Relaxed structures: Fm-3m NaBr(100) on Fdd2 Ba3P4(010)

8 cells of NaBr(100) on 3 of Ba3P4(010), with [011] along [101]; the film is strained by +3.8% and −4.5% in the plane and +0.4% along its normal. The learned potential PET-MAD placed the film on the substrate, for up to three pairs of terminations. DFT then relaxed up to 6 Å on each side of the interface, with the rest of the substrate held and the rest of the film rigid, and the same atoms of each slab alone.

The interface (45 Ba, 56 Br, 56 Na and 60 P atoms), relaxed in r2SCAN+rVV10:
217
Lattice="3.0919 7.4118 0 -15.4596 7.4118 0 0 0 56" pbc="T T F"
Ba -4.43 3.88 6.96
P -7.542 5.068 7.028
P -1.358 5.068 7.028
Ba -13.706 11.292 6.96
Ba -7.522 11.292 6.96
P -10.634 12.479 7.028
P -12.39 8.542 8.303
P -6.206 8.542 8.303
P -0.022 8.542 8.303
P -12.406 6.246 8.358
P -6.222 6.246 8.358
P -0.038 6.246 8.358
Ba -9.234 7.273 8.589
Ba -3.05 7.273 8.589
Ba -12.326 14.685 8.589
P -4.471 2.287 9.702
P -13.747 9.699 9.702
P -7.563 9.699 9.702
Ba -1.422 3.569 9.903
Ba -10.697 10.981 9.903
Ba -4.513 10.981 9.903
Ba -12.314 7.348 11.456
Ba -6.131 7.348 11.456
Ba 0.053 7.348 11.456
P -9.14 5.961 11.561
P -2.956 5.961 11.561
P -12.232 13.373 11.561
P -7.768 4.859 12.91
P -1.584 4.859 12.91
P -10.86 12.271 12.91
P -1.584 2.552 13.023
Ba -4.635 3.706 12.966
P -10.86 9.964 13.023
P -4.676 9.964 13.023
Ba -13.911 11.118 12.966
Ba -7.727 11.118 12.966
P -2.962 1.435 14.359
Ba -15.406 7.489 14.444
Ba -9.222 7.489 14.444
Ba -3.039 7.489 14.444
P -12.238 8.847 14.359
P -6.054 8.847 14.359
Ba -7.676 3.784 16.043
Ba -1.493 3.784 16.043
Ba -10.768 11.195 16.043
P -10.692 5.141 16.128
P -4.508 5.141 16.128
P 1.676 5.141 16.128
P -9.314 6.258 17.464
P -3.13 6.258 17.464
Ba -12.365 7.412 17.52
Ba -6.181 7.412 17.52
Ba 0.003 7.412 17.52
P -12.406 13.67 17.464
P -0.038 1.153 17.577
P -9.314 8.565 17.577
P -3.13 8.565 17.577
P -1.416 2.271 18.913
P -10.692 9.683 18.913
P -4.508 9.683 18.913
Ba -4.584 3.628 18.998
Ba -13.86 11.04 18.998
Ba -7.676 11.04 18.998
Ba -9.222 7.334 20.597
Ba -3.039 7.334 20.597
Ba -12.314 14.746 20.597
P -12.238 5.977 20.682
P -6.054 5.977 20.682
P 0.13 5.977 20.682
P -4.676 4.859 22.018
P 1.508 4.859 22.018
P -7.768 12.271 22.018
P -4.676 2.552 22.131
Ba -7.727 3.706 22.075
Ba -1.543 3.706 22.075
P -13.952 9.964 22.131
P -7.768 9.964 22.131
Ba -10.819 11.118 22.075
P 0.123 1.437 23.474
P -9.161 8.858 23.472
P -2.969 8.856 23.459
Ba -12.31 7.449 23.582
Ba -6.16 7.473 23.567
Ba 0.045 7.477 23.587
Ba -4.548 3.842 25.128
Ba -13.796 11.228 25.146
Ba -7.587 11.242 25.15
P -1.377 5.141 25.312
P -7.562 5.158 25.34
P -10.616 12.507 25.393
Ba -3.065 7.567 26.434
Ba -15.421 7.497 26.491
Ba -9.194 7.56 26.572
P -12.367 8.587 26.609
P -6.156 8.622 26.614
P -6.151 6.325 26.665
P -0.014 6.273 26.718
P -0.035 8.565 26.725
P -12.354 6.3 26.755
P -4.517 2.376 27.964
P -13.704 9.714 27.971
P -7.45 9.793 27.983
Ba -1.39 3.558 28.05
Ba -7.45 3.634 28.188
Ba -10.582 10.987 28.195
Na -12.992 7.463 29.66
Br -12.37 13.175 30.389
Br -10.289 7.838 30.64
Na -7.442 8.698 30.616
Na -4.888 2.631 30.904
Br -6.489 5.627 30.944
Br -2.288 3.869 31.225
Br -4.647 9.361 31.151
Br -8.875 11.476 31.162
Na -1.247 0.945 31.343
Na -9.359 5.146 31.346
Na -3.68 6.606 31.285
Br -0.815 7.372 31.288
Na 0.497 4.834 31.376
Na -11.507 10.407 31.544
Br -14.158 9.519 31.56
Na -6.355 5.734 34.029
Br -7.512 8.538 34.038
Br -5.142 2.963 34.112
Na -4.782 9.457 34.098
Na -8.668 11.344 34.121
Br -1.319 1.077 34.248
Na -2.423 3.882 34.195
Br -9.062 4.856 34.172
Br -3.651 6.641 34.186
Br -12.867 6.689 34.233
Na -0.945 7.596 34.187
Na -10.212 7.65 34.178
Br 0.318 4.838 34.258
Na -14.054 9.395 34.328
Br -11.357 10.419 34.306
Na -12.43 13.206 34.283
Na -1.298 1.122 37.158
Na -5.163 2.975 37.158
Br -2.458 3.901 37.158
Na -9.028 4.828 37.158
Na 0.247 4.828 37.158
Br -6.323 5.754 37.158
Na -12.893 6.681 37.158
Na -3.617 6.681 37.158
Br -10.188 7.607 37.158
Br -0.912 7.607 37.158
Na -7.482 8.534 37.158
Br -14.053 9.46 37.158
Br -4.777 9.46 37.158
Na -11.347 10.387 37.158
Br -8.642 11.313 37.158
Br -12.507 13.166 37.158
Br -1.298 1.122 40.114
Br -5.163 2.975 40.114
Na -2.458 3.901 40.114
Br -9.028 4.828 40.114
Br 0.247 4.828 40.114
Na -6.323 5.754 40.114
Br -12.893 6.681 40.114
Br -3.617 6.681 40.114
Na -10.188 7.607 40.114
Na -0.912 7.607 40.114
Br -7.482 8.534 40.114
Na -14.053 9.46 40.114
Na -4.777 9.46 40.114
Br -11.347 10.387 40.114
Na -8.642 11.313 40.114
Na -12.507 13.166 40.114
Na -1.298 1.122 43.07
Na -5.163 2.975 43.07
Br -2.458 3.901 43.07
Na -9.028 4.828 43.07
Na 0.247 4.828 43.07
Br -6.323 5.754 43.07
Na -12.893 6.681 43.07
Na -3.617 6.681 43.07
Br -10.188 7.607 43.07
Br -0.912 7.607 43.07
Na -7.482 8.534 43.07
Br -14.053 9.46 43.07
Br -4.777 9.46 43.07
Na -11.347 10.387 43.07
Br -8.642 11.313 43.07
Br -12.507 13.166 43.07
Br -1.294 1.124 46.008
Br -5.159 2.977 46.008
Na -2.449 3.907 46.046
Br -9.024 4.83 46.008
Br 0.252 4.829 46.008
Na -6.314 5.76 46.046
Br -12.889 6.683 46.008
Br -3.613 6.682 46.008
Na -10.179 7.613 46.046
Na -0.903 7.613 46.046
Br -7.478 8.535 46.008
Na -14.043 9.466 46.046
Na -4.768 9.466 46.046
Br -11.343 10.388 46.008
Na -8.633 11.319 46.046
Na -12.498 13.172 46.046
Na -1.295 1.124 48.909
Na -5.16 2.977 48.909
Na -9.025 4.83 48.909
Na 0.251 4.83 48.909
Na -12.89 6.683 48.909
Na -3.614 6.683 48.909
Na -7.479 8.536 48.909
Na -11.344 10.389 48.909
Br -2.455 3.901 49.045
Br -6.32 5.755 49.045
Br -10.184 7.607 49.045
Br -0.909 7.607 49.045
Br -14.049 9.46 49.045
Br -4.774 9.46 49.045
Br -8.639 11.313 49.045
Br -12.504 13.166 49.045

The strained slab of Fm-3m NaBr(100) alone (56 Br and 56 Na atoms), relaxed in r2SCAN+rVV10:
112
Lattice="3.0919 7.4118 0 -15.4596 7.4118 0 0 0 32" pbc="T T F"
Br -2.449 3.893 7.071
Br -6.316 5.744 7.073
Br -10.182 7.596 7.072
Br -0.904 7.6 7.079
Br -14.046 9.452 7.074
Br -4.77 9.45 7.074
Br -8.636 11.304 7.077
Br -12.499 13.157 7.074
Na -1.29 1.111 7.21
Na -5.157 2.968 7.21
Na -9.022 4.816 7.211
Na 0.254 4.826 7.212
Na -12.886 6.674 7.212
Na -3.608 6.673 7.214
Na -7.474 8.523 7.211
Na -11.34 10.379 7.21
Br -1.292 1.11 10.104
Br -5.157 2.965 10.103
Na -2.448 3.889 10.057
Br -9.023 4.818 10.105
Br 0.253 4.82 10.105
Na -6.317 5.745 10.062
Br -12.888 6.672 10.106
Br -3.612 6.67 10.105
Na -10.182 7.598 10.057
Na -0.908 7.603 10.064
Br -7.476 8.524 10.103
Na -14.049 9.456 10.061
Na -4.771 9.451 10.059
Br -11.342 10.376 10.104
Na -8.636 11.305 10.061
Na -12.498 13.155 10.059
Na -1.293 1.111 13.041
Na -5.158 2.965 13.041
Br -2.453 3.891 13.041
Na -9.023 4.817 13.041
Na 0.253 4.817 13.041
Br -6.317 5.744 13.041
Na -12.888 6.67 13.041
Na -3.612 6.67 13.041
Br -10.182 7.597 13.041
Br -0.906 7.597 13.041
Na -7.477 8.523 13.041
Br -14.047 9.45 13.041
Br -4.771 9.45 13.041
Na -11.342 10.376 13.041
Br -8.636 11.303 13.041
Br -12.501 13.156 13.041
Br -1.293 1.111 15.997
Br -5.158 2.965 15.997
Na -2.453 3.891 15.997
Br -9.023 4.817 15.997
Br 0.253 4.817 15.997
Na -6.317 5.744 15.997
Br -12.888 6.67 15.997
Br -3.612 6.67 15.997
Na -10.182 7.597 15.997
Na -0.906 7.597 15.997
Br -7.477 8.523 15.997
Na -14.047 9.45 15.997
Na -4.771 9.45 15.997
Br -11.342 10.376 15.997
Na -8.636 11.303 15.997
Na -12.501 13.156 15.997
Na -1.293 1.111 18.953
Na -5.158 2.965 18.953
Br -2.453 3.891 18.953
Na -9.023 4.817 18.953
Na 0.253 4.817 18.953
Br -6.317 5.744 18.953
Na -12.888 6.67 18.953
Na -3.612 6.67 18.953
Br -10.182 7.597 18.953
Br -0.906 7.597 18.953
Na -7.477 8.523 18.953
Br -14.047 9.45 18.953
Br -4.771 9.45 18.953
Na -11.342 10.376 18.953
Br -8.636 11.303 18.953
Br -12.501 13.156 18.953
Br -1.289 1.113 21.892
Br -5.153 2.966 21.892
Na -2.443 3.897 21.93
Br -9.018 4.819 21.892
Br 0.257 4.819 21.892
Na -6.308 5.75 21.93
Br -12.883 6.672 21.892
Br -3.608 6.672 21.892
Na -10.173 7.603 21.93
Na -0.897 7.603 21.93
Br -7.472 8.525 21.892
Na -14.038 9.456 21.93
Na -4.762 9.456 21.93
Br -11.337 10.378 21.892
Na -8.627 11.309 21.93
Na -12.492 13.162 21.93
Na -1.29 1.114 24.792
Na -5.155 2.967 24.792
Na -9.02 4.82 24.792
Na 0.256 4.82 24.792
Na -12.884 6.673 24.792
Na -3.609 6.673 24.792
Na -7.474 8.526 24.792
Na -11.339 10.379 24.792
Br -2.449 3.891 24.929
Br -6.314 5.744 24.929
Br -10.179 7.597 24.929
Br -0.903 7.597 24.929
Br -14.044 9.45 24.929
Br -4.768 9.45 24.929
Br -8.633 11.303 24.929
Br -12.498 13.156 24.929
